Relaxed surfaces of PCu2S4 (I-4)

Miller indices refer to the conventional cell with roughly a = 5.2 Å, c = 10.0 Å. A slab's termination, or an adsorbate's site, needn't be the most stable one. Unless it was free, the lattice is the bulk crystal's, which may come from another functional.

A (112) slab (6 Cu, 3 P and 12 S atoms, net moment 1 μB), relaxed in r2SCAN with the first 11 atoms held:
21
Lattice="6.2289 0 0 0 7.114 0 0 0 22.8189" pbc="T T F"
S 4.289 3.632 9.909
S 1.182 1.641 9.99
S 1.096 5.473 10.114
S 4.131 7.039 10.135
P 2.167 0 10.767
Cu 5.281 1.778 10.767
Cu 2.167 3.557 10.767
S 2.257 0.075 12.829
S 5.379 5.198 12.91
S 5.293 1.916 13.034
S 2.1 3.482 13.055
S 3.341 2.029 6.959
S 3.406 5.261 7.022
S 0.061 3.46 7.173
P 4.385 3.548 7.824
Cu 3.778 0.126 7.948
Cu 1.465 4.919 8.012
Cu 0.088 0.017 13.223
Cu 3.242 5.29 13.236
P 0.14 3.57 13.865
S 0.143 3.563 15.786

A (112) slab (6 Cu, 3 P and 12 S atoms, net moment 1 μB), relaxed in r2SCAN with the first 11 atoms held:
21
Lattice="6.2289 0 0 0 7.114 0 0 0 22.8189" pbc="T T F"
S 0.143 3.563 5.783
P 0.14 3.57 7.704
Cu 0.088 0.017 8.346
Cu 3.242 5.29 8.333
S 5.293 1.916 8.535
S 2.1 3.482 8.514
S 2.257 0.075 8.74
S 5.379 5.198 8.659
P 2.167 0 10.802
Cu 5.281 1.778 10.802
Cu 2.167 3.557 10.802
S 4.141 7.023 11.416
S 1.069 5.475 11.463
S 1.197 1.622 11.612
S 4.299 3.603 11.701
Cu 3.798 0.097 13.61
Cu 1.483 4.908 13.552
P 4.405 3.521 13.78
S 0.086 3.453 14.419
S 3.382 1.988 14.644
S 3.417 5.238 14.561

A (112) slab with S added as an adsorbate (6 Cu, 3 P and 13 S atoms, net moment 1.8 μB), relaxed in r2SCAN with the first 13 atoms held:
22
Lattice="6.2289 0 0 0 7.114 0 0 0 22.8189" pbc="T T F"
S 3.341 2.029 5.709
S 3.406 5.261 5.772
S 0.061 3.46 5.923
P 4.385 3.548 6.574
Cu 3.778 0.126 6.698
Cu 1.465 4.919 6.762
S 1.182 1.641 8.74
S 4.289 3.632 8.659
S 1.096 5.473 8.864
S 4.131 7.039 8.885
P 2.167 0 9.517
Cu 5.281 1.778 9.517
Cu 2.167 3.557 9.517
S 2.351 0.034 11.581
S 5.26 1.937 11.797
S 2.14 3.347 11.837
Cu 3.309 5.197 11.951
S 5.471 5.289 12.394
P 0.192 3.466 12.489
Cu 0.363 0.213 12.644
S 0.336 2.996 14.619
S 0.609 1.023 14.708

A (112) slab with S added as an adsorbate (6 Cu, 3 P and 13 S atoms, net moment 2.2 μB), relaxed in r2SCAN with the first 13 atoms held:
22
Lattice="6.2289 0 0 0 7.114 0 0 0 22.8189" pbc="T T F"
S 3.341 2.029 5.709
S 3.406 5.261 5.772
S 0.061 3.46 5.923
P 4.385 3.548 6.574
Cu 3.778 0.126 6.698
Cu 1.465 4.919 6.762
S 1.182 1.641 8.74
S 4.289 3.632 8.659
S 1.096 5.473 8.864
S 4.131 7.039 8.885
P 2.167 0 9.517
Cu 5.281 1.778 9.517
Cu 2.167 3.557 9.517
S 2.34 0.135 11.559
S 5.18 5.132 11.714
S 2.033 3.371 11.757
S 5.319 1.774 12.01
P 0.071 3.518 12.425
Cu 2.998 5.24 12.508
Cu 0.265 6.865 12.458
S 1.416 5.68 14.164
S 0.389 3.908 14.484

A (112) slab (6 Cu, 3 P and 12 S atoms, net moment 1.1 μB), relaxed in r2SCAN with the first 13 atoms held:
21
Lattice="6.2289 0 0 0 7.114 0 0 0 22.8189" pbc="T T F"
S 3.341 2.029 5.709
S 3.406 5.261 5.772
S 0.061 3.46 5.923
P 4.385 3.548 6.574
Cu 3.778 0.126 6.698
Cu 1.465 4.919 6.762
S 1.182 1.641 8.74
S 4.289 3.632 8.659
S 1.096 5.473 8.864
S 4.131 7.039 8.885
P 2.167 0 9.517
Cu 5.281 1.778 9.517
Cu 2.167 3.557 9.517
S 2.282 0.01 11.6
S 5.233 1.849 11.828
S 2.035 3.312 11.792
S 5.376 5.114 11.837
Cu 3.191 5.137 11.935
Cu 0.099 7.074 11.998
P 0.122 3.439 12.684
S 0.22 3.352 14.601
